Relaxed surfaces of ZnNb10Al4 (P42/mnm)

Miller indices refer to the conventional cell with roughly a = 9.9 Å, c = 5.2 Å. A slab's termination, or an adsorbate's site, needn't be the most stable one. Unless it was free, the lattice is the bulk crystal's, which may come from another functional.

A (110) slab (16 Al, 40 Nb and 4 Zn atoms), relaxed in r2SCAN with the first 22 atoms held:
60
Lattice="5.1663 0 0 0 14.031 0 0 0 27.459" pbc="T T F"
Nb 0 7.016 11.607
Al 0 2.276 11.701
Al 0 11.755 11.701
Zn 0 0 13.053
Nb 2.583 1.446 13.053
Nb 1.274 4.463 13.053
Nb 3.892 4.463 13.053
Zn 2.583 7.016 13.053
Nb 1.274 9.568 13.053
Nb 3.892 9.568 13.053
Nb 2.583 12.585 13.053
Al 0 2.276 14.406
Al 0 11.755 14.406
Nb 0 7.016 14.5
Al 2.583 5.663 15.33
Al 2.583 8.368 15.33
Nb 2.583 2.852 15.416
Nb 2.583 11.179 15.416
Nb 1.309 0 15.605
Nb 3.857 0 15.605
Nb 0 4.653 15.906
Nb 0 9.378 15.906
Al 0 4.819 7.448
Al 0 9.212 7.448
Nb 0 0 7.857
Al 2.583 1.37 8.274
Al 2.583 12.661 8.274
Nb 2.583 4.242 8.379
Nb 2.583 9.789 8.379
Nb 1.285 7.016 8.67
Nb 3.881 7.016 8.67
Nb 0 2.361 8.889
Nb 0 11.67 8.889
Nb 0 4.625 10.179
Nb 0 9.406 10.179
Nb 1.314 0 10.489
Nb 3.852 0 10.489
Nb 2.583 2.859 10.665
Nb 2.583 11.172 10.665
Al 2.583 5.657 10.791
Al 2.583 8.374 10.791
Nb 0 2.361 17.236
Nb 0 11.67 17.236
Nb 1.304 7.016 17.564
Nb 3.863 7.016 17.564
Al 2.583 1.322 17.755
Nb 2.583 4.126 17.758
Nb 2.583 9.905 17.758
Al 2.583 12.709 17.755
Nb 0 0 18.766
Al 0 4.744 18.792
Al 0 9.287 18.792
Nb 1.306 2.503 19.902
Nb 3.861 2.503 19.902
Nb 2.583 5.644 19.877
Nb 2.583 8.387 19.877
Nb 1.306 11.528 19.902
Nb 3.861 11.528 19.902
Zn 2.583 0 20.045
Zn 0 7.016 20.122

A (110) slab (16 Al, 40 Nb and 4 Zn atoms), relaxed in r2SCAN with the first 21 atoms held:
60
Lattice="5.1663 0 0 0 14.031 0 0 0 28.811" pbc="T T F"
Al 0 2.276 11.701
Al 0 11.755 11.701
Zn 0 0 13.053
Nb 2.583 1.446 13.053
Nb 1.274 4.463 13.053
Nb 3.892 4.463 13.053
Zn 2.583 7.016 13.053
Nb 1.274 9.568 13.053
Nb 3.892 9.568 13.053
Nb 2.583 12.585 13.053
Al 0 2.276 14.406
Al 0 11.755 14.406
Nb 0 7.016 14.5
Al 2.583 5.663 15.33
Al 2.583 8.368 15.33
Nb 2.583 2.852 15.416
Nb 2.583 11.179 15.416
Nb 1.309 0 15.605
Nb 3.857 0 15.605
Nb 0 4.653 15.906
Nb 0 9.378 15.906
Al 0 9.172 7.45
Nb 0 14.014 7.859
Al 2.583 1.345 8.23
Al 2.583 12.645 8.272
Nb 2.583 9.739 8.392
Nb 2.583 4.255 8.469
Nb 1.298 7.016 8.727
Nb 3.868 7.016 8.727
Nb 0 2.327 8.9
Nb 0 11.653 8.892
Nb 0 4.626 10.098
Nb 0 9.381 10.197
Nb 1.312 14.026 10.482
Nb 3.854 14.026 10.482
Nb 2.583 2.864 10.636
Nb 2.583 11.172 10.659
Al 2.583 5.656 10.817
Al 2.583 8.37 10.809
Nb 0 7.01 11.639
Nb 0 2.336 17.204
Nb 0 11.67 17.245
Nb 1.309 7.003 17.562
Nb 3.857 7.003 17.562
Nb 2.583 4.132 17.713
Al 2.583 1.356 17.793
Nb 2.583 9.913 17.783
Al 2.583 12.726 17.761
Al 0 4.71 18.674
Al 0 9.268 18.822
Nb 0 14.014 18.781
Nb 2.583 8.265 19.774
Nb 1.297 11.556 19.894
Nb 3.87 11.556 19.894
Zn 2.583 0.012 20.048
Nb 1.254 2.562 19.983
Nb 3.913 2.562 19.983
Nb 2.583 5.432 20.044
Zn 0 6.936 20.104
Al 0 4.7 21.283

A (100) slab (16 Al, 40 Nb and 4 Zn atoms), relaxed in r2SCAN with the first 33 atoms held:
60
Lattice="5.1663 0 0 0 9.9214 0 0 0 34.0915" pbc="T T F"
Nb 1.274 3.156 11.819
Nb 3.892 3.156 11.819
Nb 2.583 0.346 12.351
Nb 0 5.983 12.601
Al 2.583 7.526 12.97
Nb 0 8.648 13.278
Zn 2.583 4.961 13.624
Nb 0 1.273 13.97
Al 2.583 2.395 14.277
Nb 0 3.938 14.646
Nb 2.583 9.575 14.897
Nb 1.274 6.765 15.428
Nb 3.892 6.765 15.428
Al 0 9.268 16.019
Al 2.583 4.307 16.189
Nb 1.309 1.805 16.78
Nb 3.857 1.805 16.78
Nb 0 4.615 17.311
Nb 2.583 8.899 17.562
Al 0 7.356 17.931
Nb 2.583 6.234 18.238
Zn 0 0 18.585
Nb 2.583 3.688 18.931
Al 0 2.566 19.238
Nb 2.583 1.023 19.607
Nb 0 5.307 19.858
Nb 1.309 8.117 20.389
Nb 3.857 8.117 20.389
Al 2.583 5.614 20.98
Al 0 0.654 21.15
Nb 1.274 3.156 21.741
Nb 3.892 3.156 21.741
Nb 2.583 0.346 22.272
Nb 0 4.715 7.487
Al 0 7.421 7.974
Nb 2.583 8.875 8.054
Nb 2.583 6.221 8.353
Zn 0 0.008 8.684
Nb 2.583 3.763 9.022
Al 0 2.538 9.282
Nb 2.583 1.032 9.755
Nb 0 5.301 9.888
Nb 1.307 8.116 10.479
Nb 3.859 8.116 10.479
Al 2.583 5.621 11.076
Al 0 0.655 11.233
Nb 0 5.961 22.518
Al 2.583 7.538 22.891
Nb 0 8.619 23.238
Zn 2.583 4.962 23.532
Nb 0 1.267 23.928
Al 2.583 2.432 24.157
Nb 0 4.011 24.721
Nb 2.583 9.589 24.918
Nb 1.254 6.774 25.245
Nb 3.913 6.774 25.245
Al 2.583 4.325 26.089
Al 0 9.216 26.072
Nb 1.228 1.812 26.464
Nb 3.938 1.812 26.464

A (001) slab (16 Al, 40 Nb and 4 Zn atoms), relaxed in r2SCAN:
60
Lattice="9.9214 0 0 0 9.9214 0 0 0 25.0776" pbc="T T F"
Nb 6.509 3.412 7.549
Nb 3.412 6.509 7.549
Al 7.343 0.67 8.64
Al 9.251 2.578 8.64
Al 0.67 7.343 8.64
Al 2.578 9.251 8.64
Zn 0 0 8.836
Nb 4.64 1.315 8.767
Nb 1.315 4.64 8.767
Nb 8.606 5.282 8.767
Nb 5.282 8.606 8.767
Nb 4.002 4.002 8.867
Nb 5.92 5.92 8.867
Nb 1.889 1.889 9.779
Nb 8.032 8.032 9.779
Nb 6.784 3.138 9.992
Nb 3.138 6.784 9.992
Nb 6.232 0.319 11.221
Nb 8.884 1.038 11.227
Nb 9.603 3.689 11.221
Nb 0.319 6.232 11.221
Nb 1.038 8.884 11.227
Nb 3.689 9.603 11.221
Al 4.303 2.391 11.31
Al 2.391 4.303 11.31
Al 7.531 5.618 11.31
Al 5.618 7.531 11.31
Zn 4.961 4.961 11.364
Nb 1.797 1.797 12.46
Nb 8.125 8.125 12.46
Nb 6.758 3.164 12.618
Nb 3.164 6.758 12.618
Zn 0 0 13.714
Al 7.351 0.657 13.768
Al 9.264 2.57 13.768
Al 0.657 7.351 13.768
Al 2.57 9.264 13.768
Nb 4.642 1.271 13.857
Nb 3.923 3.923 13.85
Nb 1.271 4.642 13.857
Nb 8.65 5.28 13.857
Nb 5.998 5.998 13.85
Nb 5.28 8.65 13.857
Nb 1.823 1.823 15.085
Nb 8.099 8.099 15.085
Nb 6.85 3.072 15.298
Nb 3.072 6.85 15.298
Nb 8.962 0.959 16.21
Zn 4.961 4.961 16.242
Nb 0.959 8.962 16.21
Nb 6.276 0.321 16.31
Nb 9.601 3.645 16.31
Nb 0.321 6.276 16.31
Nb 3.645 9.601 16.31
Al 4.291 2.383 16.438
Al 2.383 4.291 16.438
Al 7.539 5.631 16.438
Al 5.631 7.539 16.438
Nb 1.549 1.549 17.529
Nb 8.373 8.373 17.529

A (101) slab (24 Al, 60 Nb and 6 Zn atoms), relaxed in r2SCAN with the first 30 atoms held:
90
Lattice="9.9214 0 0 0 11.186 0 0 0 27.9299" pbc="T T F"
Nb 9.575 0.308 11.972
Nb 5.307 5.901 11.972
Nb 1.805 2.567 12.233
Nb 3.156 8.16 12.233
Al 2.566 5.352 12.258
Al 2.395 10.945 12.258
Zn 0 4.772 12.56
Zn 4.961 10.365 12.56
Nb 6.765 1.384 12.888
Al 7.356 4.193 12.862
Nb 8.117 6.977 12.888
Al 7.526 9.786 12.862
Nb 4.615 3.643 13.148
Nb 0.346 9.236 13.148
Al 9.268 2.497 13.745
Al 5.614 8.09 13.745
Nb 3.938 1.279 14.379
Nb 1.023 6.872 14.379
Nb 1.805 3.776 14.555
Nb 3.156 9.369 14.555
Nb 1.273 0.679 14.692
Nb 3.688 6.272 14.692
Nb 8.648 0.065 15.011
Nb 6.234 5.658 15.011
Nb 6.765 2.561 15.148
Nb 8.117 8.154 15.148
Nb 8.899 5.058 15.324
Nb 5.983 10.651 15.324
Al 4.307 3.841 15.958
Al 0.654 9.434 15.958
Nb 5.187 3.518 7.616
Nb 9.696 9.111 7.616
Al 2.49 2.919 7.696
Al 2.471 8.512 7.696
Nb 1.862 0.014 7.821
Nb 3.099 5.607 7.821
Zn 0.021 2.383 8.083
Zn 4.939 7.976 8.083
Al 7.34 1.812 8.262
Al 7.543 7.405 8.262
Nb 8.167 4.498 8.382
Nb 6.715 10.091 8.382
Nb 4.61 1.304 8.655
Nb 0.351 6.897 8.655
Al 9.253 0.118 9.188
Al 5.629 5.711 9.188
Nb 1.005 4.534 9.711
Nb 3.956 10.127 9.711
Nb 1.798 1.343 9.974
Nb 3.163 6.936 9.974
Nb 3.677 3.888 10.098
Nb 1.283 9.481 10.098
Nb 6.231 3.282 10.422
Nb 8.651 8.875 10.422
Nb 6.783 0.187 10.554
Nb 8.099 5.78 10.554
Nb 8.895 2.69 10.701
Nb 5.987 8.283 10.701
Al 4.306 1.471 11.4
Al 0.655 7.064 11.4
Nb 9.583 2.725 16.592
Nb 5.299 8.318 16.592
Al 2.404 2.118 16.826
Al 2.557 7.711 16.826
Nb 1.826 4.936 16.923
Nb 3.135 10.529 16.923
Zn 4.959 1.544 17.118
Zn 0.002 7.137 17.118
Al 7.515 0.948 17.382
Al 7.367 6.541 17.382
Nb 6.761 3.755 17.531
Nb 8.122 9.348 17.531
Nb 0.343 0.438 17.712
Nb 4.618 6.031 17.712
Al 9.281 4.906 18.407
Al 5.601 10.499 18.407
Nb 3.98 3.709 18.869
Nb 0.981 9.302 18.869
Nb 3.145 0.767 19.192
Nb 1.353 3.035 19.223
Nb 1.815 6.36 19.192
Nb 3.608 8.628 19.223
Nb 8.55 2.369 19.509
Nb 6.332 7.962 19.509
Nb 6.097 1.921 19.712
Nb 8.785 7.514 19.712
Nb 6.779 5.163 19.755
Nb 8.103 10.756 19.755
Al 0.702 0.526 20.45
Al 4.258 6.119 20.45

A (310) slab (32 Al, 80 Nb and 8 Zn atoms), relaxed in r2SCAN with the first 52 atoms held:
120
Lattice="5.1663 0 0 0 31.3743 0 0 0 28.4732" pbc="T T F"
Nb 0 19.662 11.644
Al 2.583 31.183 11.671
Nb 2.583 26.393 11.821
Nb 1.309 16.828 12.029
Nb 3.857 16.828 12.029
Nb 2.583 21.492 12.012
Al 0 14.256 12.084
Nb 1.274 11.695 12.315
Nb 3.892 11.695 12.315
Nb 0 8.766 12.467
Al 2.583 7.185 12.605
Nb 0 6.023 12.669
Nb 0 3.389 12.817
Al 2.583 2.227 12.88
Nb 0 0.647 13.018
Nb 1.274 29.092 13.17
Nb 3.892 29.092 13.17
Al 0 26.531 13.401
Nb 2.583 19.295 13.474
Nb 1.309 23.958 13.457
Nb 3.857 23.958 13.457
Nb 2.583 14.394 13.665
Al 2.583 9.604 13.815
Nb 0 21.124 13.841
Nb 2.583 4.78 14.06
Al 0 18.328 14.12
Zn 2.583 0 14.312
Zn 0 15.687 14.312
Al 0 13.047 14.503
Nb 2.583 26.594 14.563
Nb 0 10.25 14.782
Al 2.583 21.771 14.808
Nb 2.583 16.981 14.958
Nb 2.583 12.079 15.149
Al 0 4.844 15.222
Nb 1.309 7.416 15.166
Nb 3.857 7.416 15.166
Nb 1.274 2.283 15.453
Nb 3.892 2.283 15.453
Nb 0 30.728 15.605
Al 2.583 29.147 15.743
Nb 0 27.985 15.806
Al 2.583 24.189 16.018
Nb 0 25.351 15.955
Nb 0 22.609 16.156
Nb 1.274 19.679 16.308
Nb 3.892 19.679 16.308
Al 0 17.118 16.539
Nb 2.583 9.883 16.611
Nb 1.309 14.546 16.594
Nb 3.857 14.546 16.594
Nb 2.583 4.981 16.802
Al 2.583 28.326 7.597
Nb 2.583 1.892 7.728
Zn 0 3.068 8
Al 0 0.452 8.19
Zn 2.583 18.926 8.173
Nb 2.583 13.971 8.407
Nb 0 28.932 8.508
Nb 2.583 4.212 8.746
Nb 2.583 30.917 8.859
Al 0 23.672 8.951
Nb 1.312 26.263 9.001
Nb 3.855 26.263 9.001
Nb 1.31 21.123 9.286
Nb 3.856 21.123 9.286
Al 2.583 16.613 9.405
Nb 0 18.124 9.518
Nb 0 15.373 9.56
Al 2.583 11.579 9.73
Nb 0 12.857 9.691
Al 0 4.549 10.171
Nb 1.284 7.075 10.161
Nb 3.882 7.075 10.161
Nb 0 10.049 10.156
Nb 1.292 1.974 10.342
Nb 3.874 1.974 10.342
Nb 2.583 23.777 10.332
Nb 2.583 28.715 10.317
Al 2.583 19.006 10.726
Nb 0 30.518 10.674
Nb 2.583 14.186 10.888
Al 0 27.742 10.998
Zn 2.583 9.396 11.106
Zn 0 25.087 11.19
Nb 2.583 4.674 11.371
Al 0 22.475 11.364
Al 2.583 0.193 16.927
Nb 0 11.659 17.008
Al 0 8.835 17.231
Nb 2.583 26.724 17.29
Zn 0 6.268 17.435
Zn 2.583 21.988 17.519
Al 0 3.646 17.614
Nb 2.583 17.215 17.714
Nb 0 0.875 17.907
Al 2.583 12.366 18.008
Nb 1.269 29.437 18.239
Nb 3.897 29.437 18.239
Nb 2.583 2.651 18.266
Nb 2.583 7.583 18.285
Nb 1.207 24.303 18.423
Nb 3.96 24.303 18.423
Nb 0 21.344 18.487
Al 0 26.844 18.473
Nb 0 18.557 18.91
Al 2.583 19.831 18.902
Nb 0 13.324 18.961
Nb 0 16.061 19.098
Al 2.583 14.816 19.186
Nb 1.263 10.176 19.267
Nb 3.903 10.176 19.267
Nb 1.312 5.088 19.636
Nb 3.854 5.088 19.636
Nb 2.583 0.442 19.69
Al 0 7.676 19.687
Nb 0 2.429 20.079
Nb 2.583 17.397 20.203
Al 0 30.971 20.333
Al 2.583 2.956 21.016

A (210) slab (24 Al, 60 Nb and 6 Zn atoms), relaxed in r2SCAN with the first 30 atoms held:
90
Lattice="5.1663 0 0 0 22.185 0 0 0 27.7031" pbc="T T F"
Nb 0 10.635 11.827
Al 0 20.335 12.111
Al 2.583 9.09 12.187
Nb 2.583 16.376 12.216
Al 2.583 1.656 12.305
Nb 0 7.949 12.414
Zn 0 17.748 12.674
Nb 0 5.362 12.933
Al 2.583 11.655 13.042
Nb 2.583 19.12 13.131
Al 2.583 4.221 13.16
Al 0 15.161 13.236
Nb 0 2.676 13.52
Nb 0 12.432 13.908
Nb 2.583 6.915 13.967
Nb 2.583 14.295 14.013
Nb 1.274 21.982 14.085
Nb 3.892 21.982 14.085
Nb 1.309 9.681 14.69
Nb 3.857 9.681 14.69
Al 0 19.48 14.676
Zn 2.583 2.218 14.892
Al 0 7.142 15.108
Nb 1.309 16.941 15.095
Nb 3.857 16.941 15.095
Nb 1.274 4.64 15.699
Nb 3.892 4.64 15.699
Nb 2.583 12.327 15.771
Nb 2.583 19.707 15.817
Nb 0 14.19 15.876
Al 2.583 17.935 7.733
Nb 0 19.311 7.714
Al 0 6.941 7.829
Nb 2.583 3.25 8.115
Al 2.583 10.545 8.077
Nb 0 16.85 8.071
Zn 0 4.453 8.199
Al 2.583 13.05 8.632
Nb 0 14.239 8.629
Al 2.583 20.472 8.572
Al 0 1.903 8.73
Nb 2.583 5.786 8.76
Nb 0 11.5 9.165
Nb 2.583 15.705 9.396
Nb 0 21.237 9.442
Nb 2.583 1.043 9.541
Nb 1.267 8.667 9.651
Nb 3.899 8.667 9.651
Al 0 6.146 10.283
Nb 1.316 18.518 10.275
Nb 3.85 18.518 10.275
Zn 2.583 11.11 10.526
Nb 1.3 3.637 10.674
Nb 3.866 3.637 10.674
Al 0 16.021 10.692
Nb 1.272 13.535 11.213
Nb 3.894 13.535 11.213
Nb 2.583 21.199 11.277
Nb 0 0.882 11.374
Nb 2.583 6.403 11.375
Nb 0 1.757 16.247
Al 0 11.47 16.537
Al 2.583 0.22 16.611
Nb 2.583 7.481 16.654
Al 2.583 14.946 16.744
Nb 0 21.291 16.888
Zn 0 8.873 17.078
Nb 0 18.681 17.406
Al 2.583 2.813 17.457
Nb 2.583 10.247 17.616
Al 2.583 17.514 17.566
Al 0 6.272 17.651
Nb 0 15.912 18.064
Nb 0 3.594 18.532
Nb 1.311 13.043 18.486
Nb 3.855 13.043 18.486
Nb 2.583 20.203 18.509
Nb 2.583 5.398 18.609
Nb 1.292 0.84 19.004
Nb 3.874 0.84 19.004
Al 0 10.588 19.119
Zn 2.583 15.501 19.298
Nb 1.337 8.079 19.395
Nb 3.829 8.079 19.395
Al 0 20.497 19.666
Nb 1.208 17.957 19.911
Nb 3.958 17.957 19.911
Nb 2.583 3.317 20.08
Nb 2.583 10.788 20.117
Nb 0 5.532 20.21

A (221) slab (32 Al, 80 Nb and 8 Zn atoms), relaxed in r2SCAN with the first 41 atoms held:
120
Lattice="14.031 0 0 7.0155 12.4892 0 0 0 26.4989" pbc="T T F"
Nb 7.016 7.736 11.544
Al 11.755 7.789 11.466
Al 16.307 7.789 11.466
Nb 14.031 6.032 11.723
Zn 7.016 10.686 11.798
Nb 12.585 10.686 11.798
Nb 15.477 10.686 11.798
Nb 7.016 2.85 11.873
Al 4.739 1.093 12.131
Al 9.292 1.093 12.131
Nb 14.031 1.146 12.053
Nb 9.568 11.769 12.534
Nb 18.495 11.769 12.534
Nb 4.163 3.798 12.746
Nb 9.868 3.798 12.746
Nb 4.653 6.946 12.707
Nb 9.378 6.946 12.707
Al 12.679 3.749 12.817
Al 15.383 3.749 12.817
Zn 7.016 0.333 13.249
Nb 14.031 8.198 13.194
Nb 7.016 4.958 13.305
Al 5.663 9.407 13.682
Al 8.368 9.407 13.682
Nb 11.668 6.21 13.792
Nb 16.394 6.21 13.792
Nb 11.179 9.358 13.753
Nb 16.883 9.358 13.753
Nb 2.552 1.387 13.965
Nb 11.479 1.387 13.965
Nb 7.016 12.01 14.446
Al 11.755 12.063 14.368
Al 16.307 12.063 14.368
Nb 14.031 10.306 14.625
Nb 5.569 2.471 14.7
Nb 8.462 2.471 14.7
Zn 14.031 2.471 14.7
Nb 7.016 7.124 14.776
Al 4.739 5.367 15.033
Al 9.292 5.367 15.033
Nb 14.031 5.42 14.955
Zn 14.031 4.482 7.613
Nb 7.016 11.808 7.609
Al 5.702 0.93 7.942
Al 8.329 0.93 7.942
Nb 2.672 0.74 8.022
Nb 11.36 0.74 8.022
Nb 9.353 10.375 8.153
Nb 18.709 10.375 8.153
Nb 4.567 5.14 8.364
Nb 9.464 5.14 8.364
Al 2.22 3.577 8.517
Al 11.811 3.577 8.517
Nb 7.016 3.517 8.765
Zn 7.016 6.509 8.847
Nb 14.031 1.672 8.877
Nb 14.031 11.038 8.979
Nb 12.615 6.351 9.066
Nb 15.447 6.351 9.066
Al 11.777 9.252 9.224
Al 16.285 9.252 9.224
Nb 7.016 9.394 9.318
Nb 4.433 7.389 9.604
Nb 9.598 7.389 9.604
Nb 4.688 2.741 9.769
Nb 9.343 2.741 9.769
Nb 11.141 12 9.776
Nb 16.921 12 9.776
Al 8.346 11.995 10.035
Al 19.716 11.995 10.035
Nb 14.031 3.838 10.293
Zn 14.031 8.57 10.348
Nb 7.016 0.538 10.427
Nb 2.365 1.926 10.827
Nb 11.666 1.926 10.827
Nb 2.89 5.089 10.818
Nb 11.141 5.089 10.818
Al 5.692 5.159 10.832
Al 8.339 5.159 10.832
Nb 9.566 9.608 11.007
Nb 18.496 9.608 11.007
Nb 2.548 3.55 15.495
Nb 11.483 3.55 15.495
Al 12.707 7.997 15.67
Al 15.355 7.997 15.67
Nb 9.902 8.057 15.683
Nb 18.16 8.057 15.683
Nb 9.381 11.233 15.664
Nb 18.682 11.233 15.664
Nb 7.016 0.129 16.071
Zn 7.016 4.589 16.145
Nb 7.016 9.277 16.253
Al 1.333 1.159 16.464
Al 12.698 1.159 16.464
Nb 4.127 1.153 16.721
Nb 9.904 1.153 16.721
Nb 11.709 10.423 16.715
Nb 16.353 10.423 16.715
Nb 11.444 5.765 16.896
Nb 16.618 5.765 16.896
Nb 14.031 3.755 17.176
Al 4.763 3.905 17.277
Al 9.268 3.905 17.277
Nb 5.597 6.831 17.407
Nb 8.434 6.831 17.407
Nb 7.016 2.12 17.522
Nb 7.016 11.484 17.616
Zn 14.031 6.65 17.655
Nb 14.031 9.629 17.747
Al 9.213 9.577 17.96
Al 18.849 9.577 17.96
Nb 11.569 8.038 18.13
Nb 16.493 8.038 18.13
Nb 2.342 2.787 18.336
Nb 11.689 2.787 18.336
Nb 9.701 12.389 18.462
Nb 18.361 12.389 18.462
Al 12.717 12.22 18.559
Al 15.345 12.22 18.559
Nb 14.031 1.328 18.885

A (111) slab (24 Al, 60 Nb and 6 Zn atoms), relaxed in r2SCAN with the first 30 atoms held:
90
Lattice="11.186 0 0 2.3861 10.9285 0 0 0 26.8009" pbc="T T F"
Zn 11.186 9.007 11.55
Nb 13.391 10.783 12.009
Nb 10.3 4.632 12.229
Nb 6.722 9.075 12.229
Al 2.627 0.38 12.28
Al 0.931 2.486 12.28
Al 8.22 0.534 12.352
Nb 5.307 4.273 12.407
Al 2.276 7.917 12.352
Nb 5.412 1.081 12.576
Nb 2.211 5.057 12.576
Nb 7.804 6.284 13.143
Nb 7.671 3.143 13.241
Nb 4.707 6.824 13.241
Zn 3.207 2.582 13.63
Nb 10.9 6.92 13.63
Nb 9.086 9.173 13.63
Nb 9.929 2.021 14.019
Nb 4.093 9.269 14.019
Nb 12.182 9.809 14.117
Nb 4.203 0.108 14.684
Nb 1.002 4.083 14.684
Nb 1.107 0.891 14.853
Al 9.38 4.63 14.908
Al 6.524 8.176 14.908
Nb 7.3 0.533 15.031
Al 5.482 2.679 14.98
Al 3.787 4.785 14.98
Nb 2.078 7.018 15.031
Nb 6.595 5.31 15.251
Zn 13.396 10.787 7.723
Nb 2.306 1.856 8.016
Al 5.033 2.357 8.167
Al 10.565 2.377 8.21
Al 3.377 4.414 8.167
Al 4.576 9.815 8.21
Nb 6.641 0.132 8.267
Nb 1.546 6.46 8.267
Nb 7.911 3.044 8.497
Nb 7.861 6.33 8.463
Nb 4.662 7.08 8.497
Nb 10.306 8.298 8.914
Nb 9.976 5.105 9.113
Nb 7.116 8.657 9.113
Nb 8.968 0.184 9.535
Zn 5.631 4.534 9.454
Nb 2.092 8.722 9.535
Nb 4.103 0.255 9.794
Nb 1.125 3.954 9.794
Nb 1.082 0.871 9.933
Nb 6.623 2.011 10.476
Nb 3.378 6.042 10.476
Nb 3.525 2.839 10.725
Al 11.724 6.544 10.778
Al 8.895 10.059 10.778
Nb 9.644 2.466 10.868
Al 7.853 4.6 10.857
Al 6.169 6.691 10.857
Nb 4.466 8.896 10.868
Nb 8.985 7.235 11.047
Zn 8.805 7.09 15.7
Nb 11.003 8.86 16.218
Al 9.744 0.563 16.402
Nb 7.961 2.704 16.398
Nb 4.34 7.201 16.398
Al 2.629 9.4 16.402
Nb 2.896 2.332 16.538
Al 11.086 6.032 16.468
Al 8.258 9.544 16.468
Nb 10.975 3.148 16.788
Nb 5.416 10.051 16.788
Nb 5.357 4.314 17.34
Nb 5.286 1.209 17.467
Nb 2.309 4.906 17.467
Nb 8.6 4.969 17.743
Nb 6.689 7.342 17.743
Zn 0.787 0.634 17.801
Nb 7.615 0.045 18.141
Nb 1.668 7.43 18.141
Nb 9.675 7.791 18.319
Nb 9.665 2.099 18.756
Nb 4.112 8.995 18.756
Nb 12.128 9.766 18.795
Al 7.021 2.812 19.024
Nb 10.919 5.016 18.961
Al 4.245 6.259 19.024
Nb 7.23 9.598 18.961
Al 3.036 0.752 19.1
Al 1.382 2.806 19.1
Nb 4.124 3.32 19.258

A (301) slab (32 Al, 80 Nb and 8 Zn atoms), relaxed in r2SCAN with the first 42 atoms held:
120
Lattice="9.9214 0 0 0 18.4025 0 0 0 25.8925" pbc="T T F"
Zn 4.961 3.852 11.248
Zn 0 13.054 11.248
Al 7.526 3.5 11.798
Nb 3.938 6.579 11.779
Nb 6.765 8.074 11.807
Al 7.356 12.701 11.798
Nb 1.023 15.78 11.779
Nb 8.117 17.275 11.807
Al 0.654 0.385 11.872
Al 4.307 9.587 11.872
Nb 3.156 1.777 12.062
Nb 1.805 10.978 12.062
Nb 0.346 3.166 12.32
Nb 1.273 6.214 12.349
Nb 4.615 12.367 12.32
Nb 3.688 15.416 12.349
Nb 8.648 5.841 12.932
Nb 6.234 15.043 12.932
Nb 9.575 8.89 12.961
Nb 5.307 18.091 12.961
Nb 8.117 1.078 13.219
Nb 6.765 10.279 13.219
Al 5.614 2.469 13.408
Al 9.268 11.67 13.408
Nb 3.156 3.982 13.473
Nb 5.983 5.477 13.501
Al 2.395 8.556 13.483
Nb 1.805 13.183 13.473
Nb 8.899 14.678 13.501
Al 2.566 17.757 13.483
Zn 4.961 8.203 14.033
Zn 0 17.405 14.033
Nb 1.023 1.729 14.564
Nb 8.117 3.224 14.593
Al 7.526 7.851 14.583
Nb 3.938 10.93 14.564
Nb 6.765 12.425 14.593
Al 7.356 17.052 14.583
Al 0.654 4.737 14.657
Al 4.307 13.938 14.657
Nb 3.156 6.128 14.847
Nb 1.805 15.329 14.847
Nb 9.502 0.425 7.619
Nb 5.38 9.627 7.619
Nb 6.933 1.492 7.76
Al 9.162 3.129 7.795
Nb 7.95 10.693 7.76
Al 5.72 12.33 7.795
Al 2.491 9.129 8.017
Al 2.47 18.331 8.017
Nb 1.752 4.22 8.059
Nb 3.209 13.422 8.059
Nb 9.063 5.906 8.179
Nb 5.819 15.108 8.179
Zn 0.006 8.736 8.482
Zn 4.955 17.937 8.482
Nb 4.008 2.247 9.047
Al 4.317 5.212 9.019
Al 7.394 8.316 8.999
Nb 0.953 11.448 9.047
Al 0.643 14.413 9.019
Al 7.488 17.517 8.999
Nb 6.746 3.59 9.074
Nb 8.136 12.791 9.074
Nb 1.77 6.564 9.254
Nb 3.191 15.765 9.254
Nb 1.316 1.905 9.516
Nb 4.627 8.06 9.528
Nb 3.645 11.106 9.516
Nb 0.334 17.262 9.528
Nb 8.653 1.471 10.118
Nb 6.229 10.672 10.118
Nb 9.6 4.544 10.204
Nb 5.282 13.745 10.204
Nb 6.81 5.901 10.385
Nb 8.072 15.102 10.385
Al 9.281 7.337 10.642
Al 5.601 16.538 10.642
Nb 5.936 1.121 10.718
Al 2.431 4.222 10.719
Nb 1.825 8.765 10.72
Nb 8.946 10.322 10.718
Al 2.53 13.423 10.719
Nb 3.136 17.967 10.72
Nb 3.69 1.346 15.189
Nb 0.325 7.51 15.176
Nb 1.27 10.547 15.189
Nb 4.636 16.712 15.176
Nb 6.27 0.982 15.787
Nb 5.31 4.043 15.771
Nb 8.612 10.183 15.787
Nb 9.572 13.245 15.771
Nb 8.118 5.486 16.092
Nb 6.764 14.688 16.092
Nb 8.991 0.643 16.223
Al 2.549 3.67 16.223
Al 5.633 6.893 16.169
Nb 5.891 9.844 16.223
Al 2.412 12.871 16.223
Al 9.249 16.095 16.169
Nb 3.188 8.388 16.273
Nb 1.772 17.59 16.273
Zn 0.01 3.323 16.791
Zn 4.95 12.524 16.791
Nb 1.187 6.153 17.142
Nb 3.774 15.355 17.142
Nb 8.143 7.867 17.252
Nb 6.739 17.069 17.252
Al 7.457 2.884 17.387
Al 7.426 12.085 17.387
Nb 1.873 1.361 17.549
Al 0.784 8.989 17.541
Nb 3.087 10.563 17.549
Al 4.177 18.191 17.541
Nb 4.659 2.584 17.735
Nb 3.799 5.575 17.729
Nb 0.302 11.785 17.735
Nb 1.162 14.776 17.729
Nb 6.288 5.22 18.171
Nb 8.595 14.421 18.171
